Relaxed point defects in AgO15Sc6Ga3Au2 (P-6m2)

Each is one defect in a periodic cell, named by the atoms that it adds and removes. Nearby atoms may have rearranged, and its site needn't be the most stable one. Unless it was free, the lattice is the bulk crystal's, which may come from another functional.

O in place of one Ga atom (Ag9Au18Ga26O136Sc54, charge -1), loosely relaxed in r2SCAN:
243
Lattice="9.7847 0 0 4.8924 8.4738 0 0 0 36.0275" pbc="T T T"
Ag 3.268 1.835 -0.003
Ag 9.734 7.549 -0.002
Ag 6.569 7.567 -0.003
O 3.297 1.855 2.066
O 6.529 1.939 2.065
O 9.73 1.868 2.065
O 4.838 4.693 2.065
O 8.19 4.68 2.065
O 11.421 4.763 2.064
O 9.73 7.517 2.067
O 13.083 7.504 2.065
O 6.529 7.589 2.066
Sc 6.517 0.003 2.94
Sc 11.409 2.828 2.94
Sc 6.518 5.653 2.939
Sc 9.779 0.004 3.128
Sc 4.886 2.828 3.126
Sc 9.779 5.653 3.13
Sc 3.257 0.003 3.188
Sc 8.149 2.828 3.184
Sc 13.04 5.653 3.184
O 4.969 0.918 4.076
O 8.084 0.894 4.076
O 1.615 1.031 4.075
O 3.193 3.718 4.076
O 9.86 3.74 4.075
O 6.507 3.855 4.075
O 8.083 6.542 4.076
O 4.968 6.565 4.074
O 11.4 6.68 4.076
O 3.262 0.007 5.855
O 9.785 0.007 5.912
O 4.892 2.831 5.917
O 8.154 2.831 5.861
O 9.785 5.656 5.91
O 13.045 5.655 5.86
Ga 1.63 0.942 6.04
Ga 8.159 0.949 6.039
Ga 4.888 0.952 6.04
Ga 3.266 3.774 6.039
Ga 6.523 3.768 6.036
Ga 9.78 3.777 6.039
Ga 4.887 6.601 6.038
Ga 8.161 6.6 6.041
Ga 11.414 6.591 6.041
O 6.522 0.006 6.252
O 11.415 2.831 6.252
O 6.524 5.658 6.253
O 1.637 0.85 7.977
O 4.797 0.984 7.979
O 8.228 1.004 7.977
O 6.529 3.676 7.973
O 3.334 3.832 7.979
O 9.693 3.816 7.977
O 11.419 6.499 7.981
O 4.796 6.638 7.976
O 8.232 6.657 7.979
Sc 6.516 0.005 8.798
Sc 11.41 2.83 8.797
Sc 6.517 5.656 8.786
Sc 3.255 0.005 9.131
Sc 9.777 0.005 9.098
Sc 4.884 2.831 9.093
Sc 8.148 2.83 9.117
Sc 9.78 5.656 9.104
Sc 13.039 5.655 9.128
O 6.508 1.82 9.965
O 3.196 1.931 9.972
O 9.848 1.922 9.964
O 11.403 4.644 9.983
O 4.957 4.747 9.963
O 8.088 4.754 9.964
O 6.509 7.469 9.971
O 9.847 7.57 9.982
O 12.981 7.58 9.975
Au 6.492 1.816 12.014
Au 3.2 1.926 12.027
Au 9.823 1.943 12.015
Au 11.392 4.646 12.043
Au 4.954 4.763 12.01
Au 8.073 4.759 12.012
Au 6.512 7.47 12.025
Au 9.823 7.57 12.041
Au 12.958 7.558 12.03
O 6.5 1.809 14.047
O 9.785 1.975 14.036
O 4.957 4.779 14.041
O 8.043 4.782 14.044
O 3.212 1.948 14.054
O 11.393 4.665 14.082
O 6.525 7.443 14.055
O 9.808 7.596 14.079
O 12.952 7.572 14.061
Sc 4.872 2.841 14.918
Sc 8.124 2.845 14.93
Sc 9.746 5.668 14.941
Sc 13.038 5.656 14.949
Sc 3.188 0.062 15.041
Sc 9.806 0.057 14.956
Sc 6.497 0.007 15.26
Sc 6.503 5.675 15.275
Sc 11.383 2.838 15.39
O 1.579 0.896 15.905
O 3.446 3.847 16.044
O 9.558 3.879 16.031
O 4.807 1.028 16.099
O 8.216 1.001 16.058
O 6.494 3.675 16.065
O 11.388 6.485 16.082
O 4.793 6.669 16.059
O 8.228 6.665 16.129
O 11.375 3.146 17.576
O 6.481 5.631 17.79
O 11.396 8.47 17.797
Ga 8.175 0.932 17.988
Ga 4.899 0.955 18.045
Ga 3.236 3.758 17.994
Ga 6.513 3.752 18.003
Ga 9.747 3.783 17.981
Ga 4.861 6.617 17.992
Ga 11.401 6.573 18.007
O 3.209 0.032 18.06
Ga 8.068 6.578 18.077
O 8.137 2.82 18.179
O 3.259 5.641 18.205
O 4.891 2.822 18.272
O 9.724 5.677 18.277
O 14.514 8.383 18.409
O 2.251 1.047 18.565
O 1.888 0.866 19.944
O 4.906 0.81 20.01
O 7.987 0.936 20.002
O 3.151 3.676 19.979
O 9.885 3.667 19.975
O 6.553 3.856 19.992
O 5.018 6.418 19.998
O 8.052 6.605 20.024
O 11.431 6.677 19.97
Sc 4.858 8.403 20.622
Sc 4.894 2.789 20.779
Sc 3.277 5.615 20.819
Sc 9.789 5.617 20.752
Sc 8.164 2.798 20.874
Sc 11.447 8.454 21.145
Sc 11.432 2.859 21.176
Sc 6.51 5.61 21.193
Sc 8.236 8.39 21.213
O 9.806 1.744 21.869
O 13.147 7.477 21.906
O 3.327 1.865 22.007
O 6.498 1.935 21.973
O 4.82 4.611 21.967
O 8.257 4.664 21.962
O 11.416 4.759 21.952
O 9.824 7.393 22.025
O 6.469 7.594 21.975
Au 9.791 1.785 23.925
Au 3.321 1.895 24.03
Au 6.486 1.909 24
Au 4.855 4.628 23.995
Au 8.237 4.697 23.993
Au 11.388 4.732 23.988
Au 9.801 7.434 24.045
Au 13.129 7.529 23.951
Au 6.464 7.56 24.002
O 9.801 1.816 25.996
O 6.458 1.897 26.048
O 4.912 4.632 26.044
O 11.349 4.725 26.038
O 8.216 4.751 26.041
O 6.466 7.545 26.048
O 13.099 7.572 26.015
O 3.325 1.922 26.068
O 9.798 7.456 26.078
Sc 1.628 2.818 26.931
Sc 8.16 2.817 26.869
Sc 3.264 5.642 26.877
Sc 6.527 5.638 26.942
Sc 8.155 8.468 26.916
Sc 11.424 8.469 26.948
Sc 4.896 2.821 27.229
Sc 9.788 5.638 27.231
Sc 4.892 8.47 27.192
O 4.88 0.848 28.043
O 1.71 0.969 28.031
O 8.098 1.001 28.026
O 9.769 3.659 28.031
O 3.192 3.829 28.035
O 6.624 3.789 28.033
O 4.872 6.501 28.028
O 8.085 6.643 28.042
O 11.519 6.612 28.034
O 4.898 2.826 29.764
O 9.793 5.646 29.76
O 4.897 8.473 29.774
Ga 1.637 0.945 29.979
Ga 4.9 0.936 29.985
Ga 8.155 0.942 29.977
Ga 3.261 3.768 29.978
Ga 6.534 3.769 29.978
Ga 9.792 3.757 29.977
Ga 4.898 6.586 29.975
Ga 8.153 6.59 29.984
Ga 11.427 6.595 29.979
O 6.531 0 30.051
O 1.637 2.823 30.062
O 6.526 5.648 30.058
O 3.265 0 30.152
O 8.16 2.822 30.162
O 3.269 5.648 30.168
O 1.557 0.918 31.939
O 8.211 0.878 31.939
O 4.921 1.013 31.939
O 3.322 3.701 31.938
O 6.448 3.742 31.937
O 9.813 3.84 31.938
O 8.215 6.528 31.937
O 11.337 6.57 31.937
O 4.922 6.664 31.939
Sc 8.156 2.818 32.822
Sc 3.265 5.643 32.817
Sc 8.156 8.468 32.828
Sc 1.634 2.818 32.921
Sc 6.525 5.642 32.923
Sc 11.418 8.467 32.929
Sc 4.895 2.818 33.073
Sc 9.788 5.642 33.074
Sc 4.895 8.467 33.071
O 9.774 1.925 33.949
O 4.881 4.749 33.949
O 8.123 4.665 33.949
O 11.471 4.694 33.948
O 13.016 7.489 33.95
O 3.231 1.841 33.951
O 6.576 1.869 33.952
O 6.577 7.517 33.951
O 9.772 7.573 33.953
Ag 6.569 1.919 36.024
Ag 9.738 1.899 36.023
Ag 4.843 4.724 36.023
Ag 8.161 4.659 36.023
Ag 11.461 4.743 36.022
Ag 13.053 7.484 36.023

O in place of one Au atom (Ag9Au17Ga27O136Sc54, charge -1), loosely relaxed in r2SCAN:
243
Lattice="9.7847 0 0 4.8924 8.4738 0 0 0 36.0275" pbc="T T T"
Ag 9.721 1.833 0.016
Ag 3.353 1.866 0.011
Ag 6.526 1.974 0.008
Ag 4.828 4.662 0.001
Ag 8.25 4.687 0.016
Ag 11.415 4.799 0.006
Ag 9.72 7.485 0.016
Ag 13.147 7.516 0.005
Ag 6.52 7.624 0.015
O 3.324 1.869 2.077
O 9.751 1.868 2.084
O 6.544 1.95 2.075
O 4.864 4.694 2.066
O 8.218 4.693 2.084
O 11.429 4.773 2.073
O 9.751 7.517 2.085
O 13.113 7.524 2.072
O 6.539 7.601 2.082
Sc 6.541 0.014 2.949
Sc 1.643 2.836 2.946
Sc 6.537 5.661 2.952
Sc 0.014 0.013 3.195
Sc 3.274 0.01 3.185
Sc 4.913 2.837 3.16
Sc 8.168 2.835 3.192
Sc 3.279 5.667 3.151
Sc 9.797 5.661 3.187
O 4.986 0.917 4.087
O 8.093 0.911 4.092
O 1.648 1.047 4.093
O 3.213 3.745 4.079
O 9.881 3.737 4.093
O 6.533 3.864 4.093
O 4.977 6.556 4.093
O 8.086 6.556 4.09
O 11.439 6.69 4.085
O 0.013 0.018 5.88
O 3.278 0.006 5.876
O 4.915 2.835 5.917
O 8.172 2.835 5.88
O 3.276 5.673 5.917
O 9.794 5.672 5.879
Ga 4.904 0.951 6.049
Ga 3.29 3.79 6.021
Ga 11.426 6.607 6.048
Ga 1.646 0.943 6.063
Ga 8.183 0.964 6.08
Ga 6.544 3.766 6.072
Ga 9.789 3.79 6.062
Ga 4.898 6.616 6.073
Ga 8.163 6.603 6.061
O 6.552 0.023 6.268
O 1.654 2.844 6.268
O 6.528 5.657 6.275
O 1.655 0.851 7.984
O 4.814 0.981 7.979
O 8.265 1.011 8.03
O 6.572 3.676 8.015
O 3.375 3.838 7.957
O 9.713 3.84 7.984
O 11.409 6.51 7.98
O 4.834 6.684 8.016
O 8.245 6.65 7.998
Sc 1.695 2.868 8.726
Sc 6.526 0.006 8.835
Sc 6.536 5.662 8.821
Sc 3.265 0.023 9.118
Sc 4.916 2.84 9.082
Sc 9.803 5.649 9.112
Sc 3.283 5.668 9.09
Sc 9.769 0.057 9.237
Sc 8.19 2.792 9.235
O 6.439 1.808 9.999
O 3.23 1.949 9.967
O 10.109 2.069 10.005
O 11.451 4.656 9.969
O 4.97 4.756 9.984
O 8.115 4.752 10.012
O 6.536 7.486 10.014
O 12.938 7.504 10.002
O 9.846 7.572 9.995
O 9 1.447 10.684
Au 6.4 1.842 12.043
Au 3.287 1.949 12.011
Au 4.935 4.695 12.028
Au 11.409 4.699 12.013
Au 8.166 4.774 12.043
Au 6.518 7.507 12.045
Au 9.824 7.519 12.036
Au 13.001 7.497 12.045
O 9.77 1.792 14.149
O 3.309 1.903 14.054
O 6.438 1.899 14.078
O 4.881 4.621 14.07
O 8.207 4.733 14.073
O 11.336 4.729 14.056
O 9.772 7.446 14.074
O 6.454 7.547 14.074
O 13.087 7.544 14.078
Sc 8.18 2.78 14.906
Sc 11.361 2.783 14.904
Sc 8.139 8.463 14.942
Sc 3.248 5.627 14.954
Sc 6.506 5.629 14.967
Sc 11.403 8.458 14.954
Sc 9.77 0.038 15.203
Sc 4.878 2.811 15.254
Sc 9.772 5.629 15.25
O 4.875 0.824 16.074
O 1.736 0.972 16.08
O 8.026 0.97 16.083
O 9.773 3.676 16.078
O 3.162 3.803 16.068
O 6.599 3.805 16.069
O 4.88 6.47 16.073
O 8.057 6.63 16.074
O 11.49 6.624 16.074
O 4.885 2.817 17.772
O 9.777 5.648 17.783
O 14.67 8.473 17.779
Ga 1.625 0.936 18.005
Ga 4.884 0.937 18.009
Ga 8.145 0.936 18.006
Ga 3.251 3.76 17.998
Ga 6.521 3.759 18
Ga 9.777 3.761 18.005
Ga 4.886 6.588 17.997
Ga 8.149 6.587 18.01
Ga 11.408 6.584 18.011
O 8.15 2.818 18.186
O 11.407 2.819 18.191
O 6.52 5.645 18.188
O 13.039 5.643 18.187
O 8.151 8.466 18.197
O 11.404 8.466 18.194
O 1.533 0.882 19.968
O 8.238 0.883 19.969
O 4.885 1.044 19.972
O 3.348 3.706 19.965
O 6.426 3.706 19.964
O 9.777 3.868 19.969
O 8.241 6.531 19.973
O 11.318 6.53 19.971
O 4.887 6.691 19.964
Sc 8.146 2.817 20.845
Sc 11.408 2.817 20.836
Sc 3.255 5.64 20.839
Sc 6.515 5.641 20.834
Sc 8.146 8.467 20.844
Sc 11.408 8.467 20.838
Sc 4.884 2.818 21.163
Sc 9.776 5.641 21.168
Sc 14.669 8.465 21.163
O 3.188 1.84 21.958
O 6.583 1.842 21.958
O 9.78 1.952 21.957
O 8.079 4.661 21.958
O 11.477 4.664 21.956
O 4.889 4.777 21.955
O 6.583 7.491 21.957
O 12.973 7.486 21.955
O 9.78 7.602 21.958
Au 6.566 1.841 23.996
Au 3.193 1.87 23.995
Au 9.812 1.939 23.994
Au 8.086 4.685 23.995
Au 11.457 4.666 23.995
Au 4.921 4.769 23.993
Au 6.57 7.492 23.995
Au 12.977 7.515 23.993
Au 9.805 7.59 23.996
O 6.55 1.824 26.046
O 3.199 1.898 26.045
O 9.835 1.935 26.045
O 11.438 4.648 26.043
O 8.092 4.722 26.045
O 4.944 4.759 26.042
O 6.549 7.474 26.045
O 12.985 7.549 26.042
O 9.835 7.585 26.045
Sc 0.003 0.002 26.884
Sc 4.896 2.826 26.882
Sc 9.787 5.651 26.883
Sc 3.265 0.002 26.982
Sc 8.158 2.826 26.983
Sc 3.265 5.65 26.969
Sc 6.527 0.001 27.212
Sc 1.634 2.826 27.212
Sc 6.527 5.651 27.212
O 1.604 0.859 28.041
O 4.839 1.015 28.041
O 8.248 0.959 28.04
O 6.495 3.685 28.041
O 3.356 3.789 28.04
O 9.732 3.839 28.04
O 11.393 6.507 28.041
O 8.249 6.609 28.04
O 4.835 6.659 28.04
O 6.527 0.003 29.78
O 1.635 2.828 29.781
O 6.529 5.654 29.781
O 3.266 0.003 30.028
Ga 1.636 0.941 29.992
Ga 4.892 0.946 29.991
Ga 8.161 0.947 29.991
O 8.158 2.827 30.024
Ga 3.269 3.771 29.987
Ga 6.529 3.766 29.991
Ga 9.784 3.77 29.991
Ga 4.892 6.595 29.987
Ga 8.161 6.597 29.991
Ga 11.419 6.589 29.987
O 3.266 5.652 30.052
O 0.004 0.004 30.177
O 4.898 2.829 30.179
O 9.789 5.652 30.176
O 4.942 0.878 31.948
O 8.076 0.936 31.947
O 1.666 1.018 31.949
O 9.833 3.703 31.948
O 3.182 3.753 31.945
O 6.561 3.843 31.947
O 4.949 6.532 31.946
O 8.077 6.584 31.948
O 11.444 6.67 31.946
Sc 0.001 0.002 32.831
Sc 4.893 2.825 32.827
Sc 9.785 5.65 32.833
Sc 3.262 5.65 32.936
Sc 3.262 0.002 32.96
Sc 8.155 2.826 32.959
Sc 6.524 0 33.085
Sc 1.631 2.826 33.086
Sc 6.524 5.65 33.086
O 9.755 1.844 33.966
O 3.315 1.882 33.963
O 6.505 1.931 33.961
O 4.861 4.669 33.954
O 8.208 4.706 33.966
O 11.401 4.756 33.958
O 9.756 7.494 33.966
O 13.101 7.527 33.956
O 6.506 7.58 33.965

Ag in place of one O atom (Ag10Au18Ga27O134Sc54, charge +1), loosely relaxed in r2SCAN:
243
Lattice="9.7847 0 0 4.8924 8.4738 0 0 0 36.0275" pbc="T T T"
Ag 3.478 1.816 0.004
Ag 6.427 1.973 0.005
Ag 8.199 4.575 0.032
Ag 4.88 4.715 0.002
Ag 13.063 7.371 -0.001
Ag 9.744 7.523 0.026
Ag 6.477 7.625 0.045
Ag 8.873 1.315 1.146
O 3.337 1.824 2.095
O 6.497 1.936 2.121
O 8.158 4.64 2.14
O 4.808 4.653 2.079
O 11.406 4.794 2.084
O 9.702 7.481 2.106
O 13.087 7.485 2.116
O 6.469 7.563 2.148
Sc 1.682 2.851 2.893
Sc 6.494 5.626 2.902
Sc 11.373 8.446 2.969
Sc 4.852 2.801 3.187
Sc 9.748 5.625 3.182
Sc 13.009 5.62 3.171
Sc 8.119 8.446 3.187
Sc 8.019 2.896 3.38
Sc 4.893 8.311 3.398
O 1.558 1.062 4.039
O 9.854 3.634 4.033
O 4.953 0.876 4.111
O 8.081 0.895 4.082
O 3.139 3.698 4.082
O 6.434 3.878 4.144
O 4.944 6.443 4.147
O 8.037 6.518 4.105
O 11.397 6.666 4.107
O 8.105 2.82 5.825
O 9.753 5.603 5.849
O 4.867 8.427 5.823
O 4.844 2.804 5.897
O 13.006 5.614 5.917
O 8.101 8.463 5.855
Ga 1.593 0.922 6.056
Ga 4.85 0.922 6.061
Ga 8.13 0.924 6.064
Ga 3.226 3.744 6.069
Ga 6.464 3.747 6.106
Ga 9.751 3.738 6.055
Ga 4.85 6.541 6.108
Ga 8.126 6.57 6.052
Ga 11.379 6.56 6.059
O 11.379 2.801 6.268
O 6.494 5.628 6.323
O 11.391 8.456 6.274
O 1.582 0.813 7.984
O 4.766 0.967 7.989
O 8.227 0.978 7.98
O 6.49 3.628 8.01
O 3.313 3.787 8.005
O 9.653 3.785 7.984
O 11.372 6.466 7.989
O 4.765 6.629 8.012
O 8.224 6.626 7.981
Sc 11.377 2.798 8.817
Sc 6.495 5.628 8.819
Sc 11.38 8.45 8.805
Sc 8.122 2.8 9.149
Sc 9.75 5.628 9.13
Sc 13.005 5.622 9.138
Sc 8.121 8.448 9.121
Sc 4.85 2.796 9.151
Sc 14.643 8.452 9.156
O 6.49 1.777 9.986
O 3.155 1.888 9.989
O 9.819 1.899 9.996
O 11.374 4.61 9.987
O 4.926 4.724 9.987
O 8.056 4.726 9.986
O 6.497 7.435 9.986
O 9.818 7.548 9.985
O 12.939 7.549 9.986
Au 6.539 1.816 12.035
Au 3.167 1.854 12.04
Au 9.8 1.927 12.043
Au 11.43 4.645 12.036
Au 8.066 4.686 12.038
Au 4.911 4.751 12.036
Au 6.546 7.471 12.036
Au 12.953 7.509 12.037
Au 9.802 7.576 12.035
O 3.185 1.838 14.072
O 6.581 1.841 14.068
O 9.778 1.954 14.074
O 8.078 4.661 14.071
O 11.474 4.665 14.069
O 4.887 4.778 14.069
O 6.582 7.491 14.069
O 12.97 7.487 14.069
O 9.778 7.602 14.069
Sc 4.883 2.818 14.86
Sc 9.775 5.642 14.86
Sc 14.668 8.466 14.861
Sc 8.145 2.818 15.182
Sc 11.407 2.819 15.19
Sc 6.515 5.643 15.189
Sc 13.038 5.643 15.177
Sc 8.145 8.467 15.181
Sc 11.406 8.467 15.187
O 1.531 0.882 16.062
O 8.241 0.883 16.059
O 4.885 1.046 16.058
O 3.35 3.709 16.058
O 6.423 3.707 16.061
O 9.777 3.871 16.059
O 8.242 6.533 16.059
O 11.317 6.531 16.06
O 4.884 6.694 16.058
O 8.151 2.822 17.845
O 11.413 2.822 17.841
O 6.521 5.648 17.84
O 13.044 5.647 17.849
O 8.151 8.471 17.845
O 11.412 8.472 17.841
Ga 1.629 0.939 18.015
Ga 4.889 0.939 18.014
Ga 8.151 0.939 18.013
Ga 3.259 3.764 18.013
Ga 6.521 3.764 18.015
Ga 9.782 3.764 18.013
Ga 4.89 6.589 18.013
Ga 8.151 6.589 18.015
Ga 11.413 6.589 18.014
O 4.89 2.823 18.267
O 9.782 5.648 18.267
O 14.675 8.472 18.267
O 4.889 0.833 19.954
O 1.722 0.993 19.955
O 8.058 0.991 19.953
O 9.783 3.658 19.953
O 3.166 3.815 19.953
O 6.613 3.819 19.955
O 4.891 6.482 19.953
O 8.058 6.641 19.955
O 11.504 6.643 19.955
Sc 4.888 2.821 20.755
Sc 9.781 5.646 20.755
Sc 14.673 8.47 20.754
Sc 8.149 2.821 21.074
Sc 11.412 2.82 21.08
Sc 6.519 5.645 21.081
Sc 13.042 5.646 21.073
Sc 8.149 8.47 21.08
Sc 11.411 8.469 21.08
O 9.78 1.806 21.947
O 6.455 1.917 21.947
O 4.887 4.632 21.949
O 8.22 4.743 21.949
O 11.349 4.742 21.948
O 13.111 7.568 21.948
O 3.326 1.919 21.952
O 9.781 7.457 21.952
O 6.455 7.566 21.952
Au 9.78 1.824 23.987
Au 3.339 1.919 23.994
Au 6.474 1.925 23.988
Au 4.886 4.65 23.991
Au 8.232 4.744 23.99
Au 11.371 4.749 23.989
Au 9.778 7.478 23.995
Au 6.477 7.573 23.995
Au 13.124 7.571 23.989
O 9.791 1.832 26.029
O 3.349 1.914 26.037
O 6.497 1.943 26.028
O 4.898 4.656 26.033
O 8.243 4.741 26.031
O 11.387 4.767 26.03
O 9.787 7.484 26.038
O 6.499 7.594 26.038
O 13.136 7.571 26.031
Sc 6.542 0.016 26.885
Sc 1.652 2.836 26.875
Sc 8.173 2.837 26.941
Sc 3.282 5.667 26.941
Sc 6.547 5.663 26.888
Sc 3.284 0.012 26.979
Sc 0.02 0.013 27.21
Sc 4.915 2.839 27.21
Sc 9.806 5.665 27.211
O 4.945 0.878 28.025
O 1.711 1.031 28.03
O 8.091 0.987 28.028
O 9.83 3.688 28.031
O 3.189 3.812 28.033
O 6.616 3.839 28.031
O 4.93 6.514 28.032
O 8.087 6.618 28.027
O 11.509 6.669 28.027
O 0.02 0.015 29.777
O 4.911 2.844 29.774
O 9.807 5.673 29.761
O 3.292 0.006 29.994
Ga 1.665 0.946 29.973
Ga 4.907 0.955 29.983
Ga 8.163 0.959 29.973
Ga 3.274 3.796 29.967
Ga 6.547 3.787 29.98
Ga 9.8 3.779 29.963
Ga 4.915 6.6 29.981
Ga 8.171 6.605 29.988
Ga 11.435 6.621 29.975
O 6.536 0.023 30.146
O 8.173 2.839 30.079
O 3.277 5.677 30.082
O 1.65 2.836 30.199
O 6.548 5.667 30.15
O 1.641 0.868 31.924
O 8.231 0.922 31.94
O 4.883 1.02 31.949
O 6.491 3.742 31.945
O 3.378 3.773 31.928
O 9.783 3.9 31.916
O 11.377 6.567 31.947
O 4.912 6.68 31.949
O 8.248 6.603 31.958
Sc 1.643 2.836 32.729
Sc 6.543 0.018 32.845
Sc 8.193 2.84 32.896
Sc 3.288 5.67 32.884
Sc 6.551 5.668 32.866
Sc 3.284 0.012 32.962
Sc 4.917 2.847 33.046
Sc 0.028 0.031 33.056
Sc 9.806 5.667 33.07
O 9.851 1.967 33.826
O 3.245 1.9 33.97
O 6.573 1.877 33.97
O 8.143 4.701 33.979
O 11.481 4.697 33.955
O 4.925 4.77 33.97
O 6.57 7.529 33.997
O 13.031 7.53 33.968
O 9.827 7.591 33.994
Ag 10.625 2.4 35.825
Ag 11.506 4.935 36.02

Ag in place of one O atom (Ag10Au18Ga27O134Sc54, charge -1), loosely relaxed in r2SCAN:
243
Lattice="9.7847 0 0 4.8924 8.4738 0 0 0 36.0275" pbc="T T T"
Ag 3.34 1.866 0
Ag 8.238 4.544 0.022
Ag 10.646 7.774 0.027
Ag 6.12 7.94 0.047
Ag 10.289 2.304 0.093
Ag 8.455 0.737 0.893
O 3.314 1.786 2.098
O 4.811 4.613 2.093
O 8.134 4.598 2.12
O 11.427 4.732 2.111
O 6.501 1.941 2.187
O 6.456 7.522 2.206
O 9.668 7.454 2.159
O 13.135 7.411 2.431
Sc 1.69 2.815 2.946
Sc 6.487 5.592 2.929
Sc 11.369 8.387 2.991
Sc 4.861 2.755 3.144
Sc 9.741 5.61 3.073
Sc 13.008 5.59 3.244
Sc 8.127 8.387 3.166
Sc 8.004 2.847 3.351
Sc 4.882 8.239 3.462
O 4.938 0.862 4.147
O 8.077 0.908 4.142
O 1.559 1.044 4.092
O 3.165 3.628 4.142
O 9.84 3.627 4.067
O 8.059 6.443 4.146
O 6.435 3.824 4.18
O 5.003 6.359 4.235
O 11.306 6.58 4.166
O 8.111 2.794 5.91
O 4.863 8.383 5.882
O 8.101 8.418 5.925
O 4.854 2.768 6.049
Ga 9.753 3.702 6.042
O 12.998 5.582 5.952
Ga 1.595 0.89 6.057
Ga 4.85 0.882 6.065
Ga 8.127 0.898 6.081
Ga 3.231 3.705 6.085
Ga 6.475 3.711 6.119
O 9.739 5.565 6.083
Ga 4.855 6.493 6.148
Ga 8.119 6.528 6.059
Ga 11.365 6.522 6.075
O 11.38 2.771 6.33
O 11.389 8.42 6.323
O 6.503 5.581 6.408
O 1.582 0.779 8.014
O 4.766 0.911 8.027
O 8.222 0.943 8.016
O 9.654 3.714 8.028
O 3.297 3.77 8.045
O 11.408 6.447 8.032
O 8.192 6.612 8.034
O 6.51 3.598 8.06
O 4.761 6.584 8.058
Sc 11.372 2.761 8.821
Sc 6.499 5.591 8.84
Sc 11.381 8.416 8.818
Sc 4.853 2.758 9.12
Sc 9.747 5.589 9.065
Sc 8.122 8.411 9.15
Sc 8.126 2.768 9.173
Sc 13 5.587 9.176
Sc 4.86 8.42 9.156
O 6.48 1.746 10.021
O 3.165 1.862 10.02
O 9.822 1.852 10.037
O 11.355 4.584 10.013
O 4.927 4.675 10.021
O 8.077 4.7 10.02
O 6.484 7.409 10.031
O 9.819 7.494 10.015
O 12.949 7.523 10.025
Au 3.173 1.848 12.062
Au 6.532 1.799 12.061
Au 9.808 1.906 12.074
Au 11.409 4.625 12.051
Au 4.923 4.726 12.057
Au 8.075 4.68 12.062
Au 6.535 7.455 12.069
Au 12.958 7.508 12.061
Au 9.809 7.553 12.056
O 3.179 1.844 14.101
O 6.584 1.834 14.098
O 9.787 1.96 14.108
O 8.071 4.667 14.1
O 11.469 4.654 14.087
O 4.904 4.78 14.09
O 6.582 7.481 14.104
O 12.965 7.5 14.094
O 9.789 7.608 14.096
Sc 4.887 2.817 14.865
Sc 9.774 5.644 14.863
Sc 14.67 8.47 14.871
Sc 13.039 5.643 15.132
Sc 8.146 2.821 15.187
Sc 11.409 2.821 15.231
Sc 6.516 5.644 15.231
Sc 8.148 8.468 15.179
Sc 11.408 8.468 15.228
O 1.532 0.87 16.078
O 8.252 0.887 16.075
O 4.876 1.054 16.074
O 3.361 3.73 16.07
O 6.421 3.697 16.077
O 9.771 3.881 16.074
O 8.256 6.54 16.075
O 11.329 6.514 16.072
O 4.863 6.693 16.072
O 11.414 2.824 17.815
O 6.522 5.65 17.813
O 11.411 8.473 17.815
O 3.26 -0.001 17.861
O 8.152 2.825 17.852
O 13.044 5.648 17.918
Ga 1.631 0.942 18.025
Ga 4.889 0.94 18.023
Ga 8.15 0.942 18.022
Ga 3.261 3.766 18.014
Ga 6.523 3.766 18.023
Ga 9.782 3.765 18.021
Ga 4.888 6.591 18.014
Ga 8.151 6.592 18.023
Ga 11.413 6.588 18.014
O 9.782 0.002 18.279
O 4.892 2.824 18.278
O 9.782 5.649 18.277
O 4.913 6.487 19.95
O 4.897 0.831 19.954
O 1.724 1.008 19.955
O 8.048 0.996 19.951
O 9.788 3.654 19.951
O 3.157 3.8 19.95
O 6.618 3.832 19.952
O 8.05 6.643 19.954
O 11.493 6.666 19.951
Sc 9.783 0.002 20.751
Sc 4.89 2.824 20.754
Sc 9.779 5.652 20.752
Sc 13.043 5.65 21.036
Sc 3.258 0.002 21.082
Sc 6.518 0.001 21.099
Sc 1.63 2.825 21.099
Sc 8.15 2.827 21.078
Sc 6.521 5.652 21.099
O 9.776 1.806 21.939
O 3.334 1.921 21.947
O 6.455 1.931 21.941
O 4.878 4.632 21.92
O 8.226 4.747 21.942
O 11.35 4.76 21.918
O 9.775 7.457 21.945
O 6.456 7.581 21.943
O 13.121 7.565 21.919
Au 3.278 1.918 23.996
Au 6.532 1.912 23.988
Au 9.802 1.913 23.984
Au 4.924 4.73 23.957
Au 8.164 4.742 23.99
Au 11.412 4.727 23.957
Au 6.528 7.561 23.989
Au 9.804 7.564 23.991
Au 13.06 7.585 23.958
O 3.213 1.917 26.028
O 6.607 1.89 26.02
O 9.82 2.01 26.016
O 8.105 4.732 26.021
O 11.476 4.702 25.983
O 4.955 4.826 25.983
O 6.597 7.541 26.022
O 13.001 7.591 25.984
O 9.829 7.663 26.022
Sc 9.809 0.061 26.823
Sc 4.923 2.877 26.826
Sc 9.799 5.703 26.834
Sc 13.069 5.706 26.952
Sc 3.285 0.052 27.121
Sc 8.177 2.883 27.121
Sc 6.547 0.054 27.172
Sc 11.438 2.883 27.17
Sc 6.548 5.705 27.179
O 1.567 0.931 28.003
O 8.278 0.954 27.997
O 4.903 1.109 27.999
O 3.383 3.844 27.991
O 6.457 3.757 27.994
O 9.804 3.921 27.981
O 8.275 6.615 27.98
O 11.42 6.56 27.979
O 4.852 6.725 27.991
O 6.545 0.054 29.72
O 11.444 2.888 29.721
O 6.565 5.715 29.686
O 3.293 0.05 29.771
O 8.185 2.899 29.757
Ga 3.298 3.825 29.938
Ga 11.427 6.641 29.935
Ga 4.929 6.653 29.935
Ga 1.664 1 29.967
Ga 4.919 1 29.973
Ga 8.18 1.008 29.952
Ga 6.558 3.836 29.971
Ga 9.813 3.837 29.966
O 13.072 5.715 30.014
Ga 8.183 6.649 29.986
O 4.933 2.888 30.15
O 9.798 5.711 30.055
O 9.811 0.063 30.173
O 8.068 1.09 31.85
O 4.917 0.915 31.885
O 1.781 1.062 31.872
O 3.207 3.801 31.869
O 9.824 3.782 31.882
O 6.632 3.915 31.887
O 5.041 6.538 31.851
O 8.106 6.67 31.91
O 11.414 6.706 31.866
Sc 9.823 0.083 32.731
Sc 4.931 2.883 32.745
Sc 13.08 5.731 32.771
Sc 9.807 5.739 32.871
Sc 3.295 0.044 33.031
Sc 6.546 0.056 33.016
Sc 8.201 2.879 32.982
Sc 11.438 2.882 33.002
Sc 6.55 5.726 33.063
O 13.167 7.596 33.643
O 9.825 1.908 33.85
O 6.493 2.016 33.87
O 4.883 4.727 33.913
O 11.436 4.806 33.909
O 6.501 7.643 33.95
O 9.79 7.553 33.924
O 3.347 1.962 33.95
O 8.224 4.771 33.979
Ag 13.186 6.861 35.76
Ag 6.312 2.072 36
Ag 4.863 4.576 36.007
Ag 11.392 4.831 36.014
